Relaxed surfaces of SnWNi6 (P-3m1)

Miller indices refer to the conventional cell with roughly a = 5.2 Å, c = 8.4 Å. A slab's termination, or an adsorbate's site, needn't be the most stable one. Unless it was free, the lattice is the bulk crystal's, which may come from another functional.

A (0001) slab (24 Ni, 4 Sn and 4 W atoms), relaxed in r2SCAN:
32
Lattice="5.1238 0 0 -2.5619 4.4373 0 0 0 29.6681" pbc="T T F"
Sn 0 2.958 7.106
Ni 1.292 0.746 7.59
Ni 3.832 0.746 7.59
Ni 2.562 2.946 7.59
Ni 0 1.47 9.588
W 2.562 1.479 9.561
Ni -1.289 3.702 9.588
Ni 1.289 3.702 9.588
Ni 1.258 0.726 11.599
Ni 3.866 0.726 11.599
W 0 2.958 11.644
Ni 2.562 2.985 11.599
Ni 0 1.448 13.678
Ni -1.308 3.713 13.678
Ni 1.308 3.713 13.678
Sn 2.562 1.479 13.818
Sn 0 2.958 15.85
Ni 1.254 0.724 15.99
Ni 3.87 0.724 15.99
Ni 2.562 2.989 15.99
W 2.562 1.479 18.024
Ni 0 1.452 18.069
Ni -1.304 3.711 18.069
Ni 1.304 3.711 18.069
Ni 1.273 0.735 20.08
Ni 3.851 0.735 20.08
W 0 2.958 20.107
Ni 2.562 2.967 20.08
Ni 0 1.492 22.078
Ni -1.27 3.692 22.078
Ni 1.27 3.692 22.078
Sn 2.562 1.479 22.562

A (0001) slab with H added as an adsorbate (1 H, 72 Ni, 12 Sn and 12 W atoms), relaxed in r2SCAN with the first 48 atoms held:
97
Lattice="0 8.8747 0 -7.6857 4.4373 0 0 0 29.6681" pbc="T T F"
Sn -5.124 2.958 5.856
Sn 0 2.958 5.856
Sn -2.562 7.396 5.856
Ni -1.292 0.746 6.34
Ni -2.562 2.946 6.34
Ni -6.394 5.183 6.34
Ni -3.854 5.183 6.34
Ni -1.27 5.183 6.34
Ni -5.124 7.383 6.34
Ni 0 7.383 6.34
Ni -6.416 9.62 6.34
Ni -3.832 9.62 6.34
W -2.562 1.479 8.311
Ni 0 1.47 8.338
Ni -6.413 3.702 8.338
Ni -3.835 3.702 8.338
Ni -1.289 3.702 8.338
W -5.124 5.916 8.311
Ni -2.562 5.907 8.338
W 0 5.916 8.311
Ni -6.397 8.14 8.338
Ni -3.851 8.14 8.338
Ni -1.273 8.14 8.338
Ni -5.124 10.345 8.338
Ni -1.258 0.726 10.349
Ni -2.562 2.985 10.349
Ni -6.428 5.163 10.349
Ni -3.82 5.163 10.349
Ni -1.304 5.163 10.349
Ni -5.124 7.422 10.349
Ni 0 7.422 10.349
Ni -6.381 9.601 10.349
Ni -3.866 9.601 10.349
W -5.124 2.958 10.394
W 0 2.958 10.394
W -2.562 7.396 10.394
Ni 0 1.448 12.428
Ni -6.432 3.713 12.428
Ni -3.816 3.713 12.428
Ni -1.308 3.713 12.428
Ni -2.562 5.885 12.428
Ni -6.378 8.151 12.428
Ni -3.87 8.151 12.428
Ni -1.254 8.151 12.428
Ni -5.124 10.323 12.428
Sn -2.562 1.479 12.568
Sn -5.124 5.916 12.568
Sn 0 5.916 12.568
Sn -5.124 2.958 14.599
Sn 0 2.958 14.601
Sn -2.562 7.396 14.601
Ni -1.254 0.724 14.74
Ni -2.562 2.989 14.739
Ni -6.431 5.162 14.739
Ni -3.816 5.162 14.739
Ni -1.308 5.161 14.74
Ni -5.124 7.427 14.74
Ni 0 7.426 14.739
Ni -6.378 9.599 14.739
Ni -3.869 9.599 14.739
W -2.563 1.48 16.774
Ni -6.43 3.712 16.815
Ni -3.818 3.712 16.815
Ni -1.305 3.711 16.819
Ni -7.685 5.889 16.819
W -5.124 5.916 16.774
Ni -2.563 5.889 16.819
Ni -6.382 8.149 16.819
Ni -3.866 8.149 16.819
Ni -1.257 8.148 16.819
Ni -5.124 10.325 16.815
W -7.685 10.354 16.774
Ni -1.273 0.735 18.83
W -5.124 2.958 18.823
Ni -2.57 2.968 18.837
Ni -6.409 5.165 18.837
Ni -3.839 5.165 18.837
Ni -1.289 5.172 18.83
Ni -5.124 7.405 18.83
Ni -6.393 9.617 18.837
Ni -3.855 9.617 18.837
Ni -7.677 11.842 18.837
W 0 2.958 18.852
W -2.562 7.396 18.852
Ni -1.279 3.68 20.83
Ni -7.671 5.927 20.83
Ni -2.577 5.927 20.83
Ni -6.421 8.143 20.83
Ni -3.827 8.143 20.83
Ni -1.282 8.117 20.83
Ni -6.381 3.684 20.864
Ni -3.866 3.684 20.864
Ni -5.124 10.381 20.864
Sn -2.532 1.462 21.291
Sn -0.03 5.899 21.291
Sn -5.124 5.951 21.291
H -5.124 2.958 21.731

A (0001) slab with H added as an adsorbate (1 H, 72 Ni, 12 Sn and 12 W atoms), relaxed in r2SCAN with the first 48 atoms held:
97
Lattice="0 8.8747 0 -7.6857 4.4373 0 0 0 29.6681" pbc="T T F"
Sn -5.124 2.958 5.856
Sn 0 2.958 5.856
Sn -2.562 7.396 5.856
Ni -1.292 0.746 6.34
Ni -2.562 2.946 6.34
Ni -6.394 5.183 6.34
Ni -3.854 5.183 6.34
Ni -1.27 5.183 6.34
Ni -5.124 7.383 6.34
Ni 0 7.383 6.34
Ni -6.416 9.62 6.34
Ni -3.832 9.62 6.34
W -2.562 1.479 8.311
Ni 0 1.47 8.338
Ni -6.413 3.702 8.338
Ni -3.835 3.702 8.338
Ni -1.289 3.702 8.338
W -5.124 5.916 8.311
Ni -2.562 5.907 8.338
W 0 5.916 8.311
Ni -6.397 8.14 8.338
Ni -3.851 8.14 8.338
Ni -1.273 8.14 8.338
Ni -5.124 10.345 8.338
Ni -1.258 0.726 10.349
Ni -2.562 2.985 10.349
Ni -6.428 5.163 10.349
Ni -3.82 5.163 10.349
Ni -1.304 5.163 10.349
Ni -5.124 7.422 10.349
Ni 0 7.422 10.349
Ni -6.381 9.601 10.349
Ni -3.866 9.601 10.349
W -5.124 2.958 10.394
W 0 2.958 10.394
W -2.562 7.396 10.394
Ni 0 1.448 12.428
Ni -6.432 3.713 12.428
Ni -3.816 3.713 12.428
Ni -1.308 3.713 12.428
Ni -2.562 5.885 12.428
Ni -6.378 8.151 12.428
Ni -3.87 8.151 12.428
Ni -1.254 8.151 12.428
Ni -5.124 10.323 12.428
Sn -2.562 1.479 12.568
Sn -5.124 5.916 12.568
Sn 0 5.916 12.568
Sn -5.123 2.959 14.603
Sn -0.001 2.959 14.603
Sn -2.562 7.395 14.603
Ni -1.255 0.724 14.74
Ni -2.562 2.99 14.743
Ni -6.431 5.162 14.74
Ni -3.816 5.161 14.743
Ni -1.308 5.161 14.743
Ni -5.124 7.426 14.74
Ni 0 7.426 14.74
Ni -6.378 9.599 14.74
Ni -3.869 9.599 14.74
Ni -0.002 1.451 16.816
Ni -6.428 3.713 16.816
Ni -3.819 3.711 16.827
Ni -1.305 3.711 16.827
W -5.125 5.917 16.777
Ni -2.562 5.889 16.827
Ni -3.868 8.148 16.816
Ni -1.256 8.148 16.816
Ni -6.381 8.15 16.816
Ni -5.122 10.326 16.816
W -7.684 10.355 16.777
W -2.562 10.352 16.777
Ni -2.562 2.962 18.838
Ni -6.419 5.177 18.828
Ni -3.84 5.175 18.838
Ni -1.284 5.175 18.838
Ni -5.131 7.408 18.828
Ni -6.391 9.614 18.828
Ni -3.85 9.602 18.828
Ni -1.274 9.602 18.828
Ni -7.679 11.845 18.828
W -5.119 2.961 18.873
W -0.005 2.961 18.873
W -2.562 7.39 18.873
Ni -0.006 1.489 20.832
Ni -6.393 3.698 20.832
Ni -6.417 8.136 20.832
Ni -3.837 8.125 20.832
Ni -1.287 8.125 20.832
Ni -5.118 10.364 20.832
Ni -3.831 3.705 20.886
Ni -1.293 3.705 20.886
Ni -2.562 5.903 20.886
Sn -5.136 5.924 21.311
Sn -2.562 10.339 21.311
Sn -7.673 10.361 21.311
H -2.562 4.437 21.777

A (0001) slab with Cl added as an adsorbate (1 Cl, 72 Ni, 12 Sn and 12 W atoms), relaxed in r2SCAN with the first 48 atoms held:
97
Lattice="0 8.8747 0 -7.6857 4.4373 0 0 0 29.6681" pbc="T T F"
Sn -5.124 2.958 5.856
Sn 0 2.958 5.856
Sn -2.562 7.396 5.856
Ni -1.292 0.746 6.34
Ni -2.562 2.946 6.34
Ni -6.394 5.183 6.34
Ni -3.854 5.183 6.34
Ni -1.27 5.183 6.34
Ni -5.124 7.383 6.34
Ni 0 7.383 6.34
Ni -6.416 9.62 6.34
Ni -3.832 9.62 6.34
W -2.562 1.479 8.311
Ni 0 1.47 8.338
Ni -6.413 3.702 8.338
Ni -3.835 3.702 8.338
Ni -1.289 3.702 8.338
W -5.124 5.916 8.311
Ni -2.562 5.907 8.338
W 0 5.916 8.311
Ni -6.397 8.14 8.338
Ni -3.851 8.14 8.338
Ni -1.273 8.14 8.338
Ni -5.124 10.345 8.338
Ni -1.258 0.726 10.349
Ni -2.562 2.985 10.349
Ni -6.428 5.163 10.349
Ni -3.82 5.163 10.349
Ni -1.304 5.163 10.349
Ni -5.124 7.422 10.349
Ni 0 7.422 10.349
Ni -6.381 9.601 10.349
Ni -3.866 9.601 10.349
W -5.124 2.958 10.394
W 0 2.958 10.394
W -2.562 7.396 10.394
Ni 0 1.448 12.428
Ni -6.432 3.713 12.428
Ni -3.816 3.713 12.428
Ni -1.308 3.713 12.428
Ni -2.562 5.885 12.428
Ni -6.378 8.151 12.428
Ni -3.87 8.151 12.428
Ni -1.254 8.151 12.428
Ni -5.124 10.323 12.428
Sn -2.562 1.479 12.568
Sn -5.124 5.916 12.568
Sn 0 5.916 12.568
Sn -5.125 2.959 14.605
Sn 0 2.957 14.605
Sn -2.561 7.396 14.605
Ni -1.253 0.724 14.743
Ni -2.563 2.989 14.739
Ni -6.432 5.161 14.743
Ni -3.816 5.163 14.739
Ni -1.307 5.161 14.739
Ni -5.123 7.426 14.739
Ni 0 7.428 14.743
Ni -6.379 9.598 14.739
Ni -3.87 9.6 14.739
Ni 0 1.448 16.83
W -2.563 1.479 16.777
Ni -6.432 3.713 16.83
Ni -3.822 3.712 16.812
Ni -1.304 3.709 16.812
W -5.123 5.917 16.777
Ni -2.56 5.891 16.812
W 0 5.916 16.777
Ni -6.382 8.146 16.812
Ni -3.864 8.149 16.812
Ni -1.254 8.151 16.83
Ni -5.126 10.329 16.812
Ni -1.272 0.734 18.849
Ni -2.574 2.976 18.817
Ni -6.414 5.172 18.849
Ni -3.822 5.178 18.817
Ni -1.29 5.158 18.817
Ni -5.112 7.413 18.817
Ni 0 7.406 18.849
Ni -6.395 9.595 18.817
Ni -3.864 9.616 18.817
W 0 2.941 18.881
W -5.139 2.967 18.881
W -2.547 7.404 18.881
Ni -3.856 3.715 20.829
Ni -1.289 3.678 20.829
Ni -2.541 5.919 20.829
Ni -6.397 8.115 20.829
Ni -3.83 8.152 20.829
Ni -5.145 10.357 20.829
Ni 0 1.49 20.876
Ni -6.395 3.692 20.876
Ni -1.291 8.13 20.876
Sn -2.607 1.505 21.249
Sn -5.079 5.943 21.249
Sn 0 5.864 21.249
Cl 0 0 22.804

A (0001) slab with Cl added as an adsorbate (1 Cl, 72 Ni, 12 Sn and 12 W atoms), relaxed in r2SCAN with the first 48 atoms held:
97
Lattice="0 8.8747 0 -7.6857 4.4373 0 0 0 29.6681" pbc="T T F"
Sn -5.124 2.958 5.856
Sn 0 2.958 5.856
Sn -2.562 7.396 5.856
Ni -1.292 0.746 6.34
Ni -2.562 2.946 6.34
Ni -6.394 5.183 6.34
Ni -3.854 5.183 6.34
Ni -1.27 5.183 6.34
Ni -5.124 7.383 6.34
Ni 0 7.383 6.34
Ni -6.416 9.62 6.34
Ni -3.832 9.62 6.34
W -2.562 1.479 8.311
Ni 0 1.47 8.338
Ni -6.413 3.702 8.338
Ni -3.835 3.702 8.338
Ni -1.289 3.702 8.338
W -5.124 5.916 8.311
Ni -2.562 5.907 8.338
W 0 5.916 8.311
Ni -6.397 8.14 8.338
Ni -3.851 8.14 8.338
Ni -1.273 8.14 8.338
Ni -5.124 10.345 8.338
Ni -1.258 0.726 10.349
Ni -2.562 2.985 10.349
Ni -6.428 5.163 10.349
Ni -3.82 5.163 10.349
Ni -1.304 5.163 10.349
Ni -5.124 7.422 10.349
Ni 0 7.422 10.349
Ni -6.381 9.601 10.349
Ni -3.866 9.601 10.349
W -5.124 2.958 10.394
W 0 2.958 10.394
W -2.562 7.396 10.394
Ni 0 1.448 12.428
Ni -6.432 3.713 12.428
Ni -3.816 3.713 12.428
Ni -1.308 3.713 12.428
Ni -2.562 5.885 12.428
Ni -6.378 8.151 12.428
Ni -3.87 8.151 12.428
Ni -1.254 8.151 12.428
Ni -5.124 10.323 12.428
Sn -2.562 1.479 12.568
Sn -5.124 5.916 12.568
Sn 0 5.916 12.568
Sn -5.124 2.958 14.594
Sn 0 2.958 14.601
Sn -2.562 7.396 14.601
Ni -1.253 0.724 14.738
Ni -2.562 2.987 14.737
Ni -6.43 5.162 14.737
Ni -3.818 5.162 14.737
Ni -1.308 5.161 14.738
Ni -5.124 7.427 14.738
Ni 0.001 7.425 14.737
Ni -6.379 9.6 14.737
Ni -3.868 9.6 14.737
W -2.561 1.478 16.775
Ni -6.426 3.71 16.81
Ni -3.821 3.71 16.81
Ni -1.309 3.708 16.817
Ni -7.681 5.887 16.817
W -5.124 5.918 16.775
Ni -2.567 5.887 16.817
W -0.001 5.916 16.775
Ni -1.253 8.145 16.817
Ni -6.382 8.154 16.817
Ni -3.866 8.154 16.817
Ni -5.124 10.329 16.81
Ni -1.271 0.734 18.826
W -5.124 2.958 18.826
Ni -2.581 2.977 18.847
W 0 2.958 18.846
Ni -6.411 5.151 18.847
Ni -3.837 5.151 18.847
Ni -1.291 5.171 18.826
Ni -5.124 7.407 18.826
W -2.562 7.396 18.846
Ni -6.379 9.622 18.847
Ni -3.868 9.622 18.847
Ni -7.666 11.851 18.847
Ni -1.282 3.66 20.829
Ni -7.653 5.935 20.829
Ni -2.595 5.935 20.829
Ni -1.28 8.098 20.829
Ni -6.437 8.154 20.829
Ni -3.811 8.154 20.829
Ni -6.384 3.686 20.89
Ni -3.864 3.686 20.89
Ni -5.124 10.378 20.89
Sn -2.492 1.439 21.218
Sn -0.069 5.876 21.218
Sn -5.124 5.997 21.218
Cl -5.124 2.958 22.718
